Relaxed surfaces of In2ZnCu2S5 (C2221)

Miller indices refer to the conventional cell with roughly a = 5.5 Å, b = 27.8 Å, c = 5.5 Å. A slab's termination, or an adsorbate's site, needn't be the most stable one. Unless it was free, the lattice is the bulk crystal's, which may come from another functional.

A (101) slab (24 Cu, 24 In, 60 S and 12 Zn atoms), relaxed in r2SCAN:
120
Lattice="7.7685 0 0 0 27.6668 0 0 0 24.2724" pbc="T T F"
S 1.234 11.174 7.033
S 4.63 27.608 7.032
S 5.073 16.74 7.134
S 0.927 21.989 7.114
S 1.019 27.551 7.138
S 0.88 5.573 7.175
S 5.037 5.607 7.161
S 4.826 11.069 7.153
S 4.801 21.975 7.228
S 0.893 16.671 7.255
In 2.969 4.536 7.737
In 7.002 10.106 7.707
In 6.633 26.565 7.749
Cu 6.835 4.461 7.805
Cu 2.949 10.014 7.784
In 3.064 15.696 7.82
Zn 2.792 21 7.82
Zn 6.819 21.025 7.813
Cu 2.894 26.504 7.809
Cu 6.791 15.588 7.888
Cu 4.908 1.1 8.97
Cu 0.962 12.278 9.001
In 1.035 1.324 9.145
S 6.691 2.638 9.082
Zn 0.979 6.873 9.093
Zn 4.936 6.906 9.07
S 2.95 8.191 9.083
Cu 4.792 17.833 9.113
Cu 0.933 23.184 9.055
In 4.803 12.445 9.208
S 6.921 13.77 9.176
In 4.796 23.407 9.241
S 2.709 24.732 9.157
S 3.13 2.634 9.27
S 6.854 8.228 9.28
In 0.861 18.023 9.318
S 6.911 24.702 9.333
S 2.741 13.801 9.356
S 2.986 19.319 9.368
S 6.574 19.37 9.381
Cu 2.964 4.139 11.025
S 4.793 5.564 11.044
S 0.905 11.014 10.993
S 4.947 27.558 10.985
In 6.817 4.119 11.095
S 1.104 5.525 11.051
In 2.939 9.581 11.148
Cu 6.819 9.633 11.12
S 4.735 16.575 11.103
S 0.93 21.996 11.084
Cu 6.81 26.175 11.123
Cu 2.87 15.197 11.203
In 2.873 26.184 11.184
S 0.848 27.621 11.237
S 4.97 11.011 11.256
In 6.783 15.158 11.252
Zn 2.875 20.674 11.296
Zn 6.734 20.711 11.308
S 4.794 22.039 11.338
S 1.036 16.604 11.37
S 2.83 2.77 12.903
S 6.84 8.206 12.934
In 4.852 1.325 13.02
Zn 0.991 6.841 12.976
Zn 4.9 6.877 12.964
S 3.018 13.787 13.036
S 6.664 24.845 13.016
Cu 0.996 1.364 13.069
Cu 4.825 12.342 13.149
In 0.993 12.35 13.089
In 0.927 23.415 13.125
S 6.9 2.742 13.169
S 2.936 8.163 13.188
Cu 0.902 17.973 13.248
In 4.818 17.953 13.178
S 2.762 19.358 13.221
S 6.841 19.398 13.229
Cu 4.815 23.466 13.152
S 6.688 13.725 13.287
S 2.961 24.847 13.279
S 0.88 5.486 14.904
S 5.061 5.537 14.892
S 4.723 10.868 14.94
S 1.125 27.635 14.916
In 3.005 4.19 14.955
In 6.839 9.574 15.032
S 0.736 16.468 15.002
S 4.78 22.061 14.992
S 1.157 10.899 15.115
In 2.831 15.158 15.128
In 6.831 26.279 15.065
S 4.714 27.603 15.096
Cu 6.843 3.999 15.159
Cu 2.933 9.35 15.218
S 4.944 16.471 15.19
Zn 2.887 20.706 15.18
Zn 6.699 20.74 15.202
S 0.916 22.024 15.19
Cu 6.726 14.933 15.302
Cu 2.904 26.111 15.272
Cu 4.844 1.754 16.384
In 0.802 1.863 16.452
Zn 1.074 7.167 16.452
Zn 4.815 7.191 16.459
Cu 0.972 12.67 16.464
In 5.002 12.732 16.523
Cu 4.799 18.294 16.467
In 0.897 18.37 16.535
Cu 0.917 23.847 16.488
In 4.633 23.939 16.566
S 2.973 2.837 17.017
S 6.834 8.141 17.044
S 6.562 2.906 17.138
S 2.847 13.718 17.134
S 2.986 19.407 17.098
S 6.597 19.441 17.112
S 6.809 24.902 17.12
S 2.939 8.156 17.159
S 7.005 13.775 17.24
S 2.632 25.008 17.239

A (041) slab (12 Cu, 12 In, 30 S and 6 Zn atoms), relaxed in r2SCAN with the first 22 atoms held:
60
Lattice="5.4996 0 0 -2.7498 17.6573 0 0 0 27.1522" pbc="T T F"
S 1.375 10.445 11.385
Cu 0 12.297 11.469
S 1.218 14.247 11.672
Cu 0 16.198 11.875
S 4.125 0.393 11.959
In 2.75 2.436 12.287
S 4.201 4.432 12.549
Zn 2.75 6.27 12.748
S 4.048 8.203 13.06
Cu 2.75 10.104 13.208
S -1.375 11.956 13.291
In 2.75 14.003 13.617
S -1.218 15.952 13.821
In 0 0.245 14.026
S 1.375 2.291 14.351
Cu 0 4.143 14.435
S 1.298 6.045 14.582
Zn 0 7.977 14.895
S 1.452 9.815 15.093
In 0 11.811 15.355
S 1.375 13.855 15.684
Cu 0 15.706 15.767
S 1.433 10.911 7.075
S 1.355 14.653 7.675
Cu 0.004 9.579 7.9
S 4.206 1.092 8.039
Cu 0.408 12.641 8.037
In 0.357 16.698 8.546
S 4.264 4.759 8.552
Zn 3.11 2.893 8.9
S 4.036 8.484 9.01
In 2.608 10.567 9.194
Cu 3.105 6.424 9.363
S -1.24 12.452 9.544
In 2.765 14.385 9.706
Cu 5.364 0.766 9.997
S -1.5 16.538 10.11
S 1.291 2.612 10.285
Zn -0.048 4.591 10.492
S 1.437 6.406 10.811
In -0.008 8.421 11.059
S 3.997 0.001 15.989
Cu 2.665 1.88 16.24
S 4.018 3.796 16.204
In 2.774 5.955 16.592
S 4.235 7.896 16.843
Zn 2.695 9.682 17.149
S -1.465 11.632 17.353
S -1.476 15.348 17.533
Cu 2.622 13.485 17.657
In 0.357 3.686 17.778
In 2.754 17.476 18.015
Cu 0.456 7.646 18.248
S 1.6 1.69 18.262
S 1.415 5.683 18.658
Zn 0.342 11.294 18.739
S 1.487 9.415 19.056
In 0.392 15.161 19.106
S 1.45 13.081 19.589
S 1.333 17.182 19.958

A (111) slab (12 Cu, 12 In, 30 S and 6 Zn atoms), relaxed in r2SCAN with the first 20 atoms held:
60
Lattice="7.7685 0 0 1.9467 13.9691 0 0 0 25.4057" pbc="T T F"
In 2.915 4.292 11.017
Cu 6.8 4.294 11.017
S 0.866 5.679 11.213
S 4.964 5.679 11.21
Cu 2.915 9.675 11.772
In 6.8 9.677 11.773
S 4.748 11.075 11.858
S 8.852 11.045 12.075
In 0.969 1.252 12.551
Cu 4.853 1.253 12.551
S 6.686 2.654 12.636
S 3.02 2.623 12.855
Zn 0.969 6.716 13.318
Zn 4.853 6.713 13.318
S 2.913 8.035 13.395
S 6.793 8.005 13.607
In 4.853 12.177 14.085
Cu 8.737 12.176 14.084
S 6.906 13.579 14.17
S 2.8 13.549 14.389
S 1.118 6.306 7.333
S 4.768 6.27 7.322
Cu 2.937 5.107 7.796
In 6.839 5.131 7.773
S 8.699 11.673 8.017
S 5.098 11.813 7.971
In 4.784 1.505 8.404
In 3.1 10.628 8.448
Cu 6.822 10.552 8.508
S 2.804 3.133 8.777
S 6.813 3.05 9.037
Cu 0.967 2.019 9.297
Zn 4.853 7.25 9.425
Zn 1.023 7.274 9.435
S 6.818 8.569 9.551
S 2.952 8.561 9.766
Cu 4.918 12.601 10.114
S 1.079 0.063 10.35
In 8.645 12.744 10.261
S 4.673 0.137 10.569
Cu 2.914 3.656 14.948
In 6.796 3.678 14.928
S 1.07 5.1 14.993
S 4.735 5.088 15.001
In 2.912 9.139 15.645
S 8.588 10.462 15.666
Cu 6.804 8.932 15.775
S 5.01 10.438 15.874
In 4.692 0.857 16.426
Cu 0.978 0.72 16.579
S 2.699 2.194 16.601
S 6.866 2.047 16.731
Zn 8.649 6.564 16.743
Zn 4.916 6.562 16.751
S 2.897 7.445 17.44
Cu 4.86 12.053 17.403
In 8.841 12.152 17.443
S 6.785 7.484 17.535
S 6.705 13.035 18.187
S 3.106 13.098 18.207
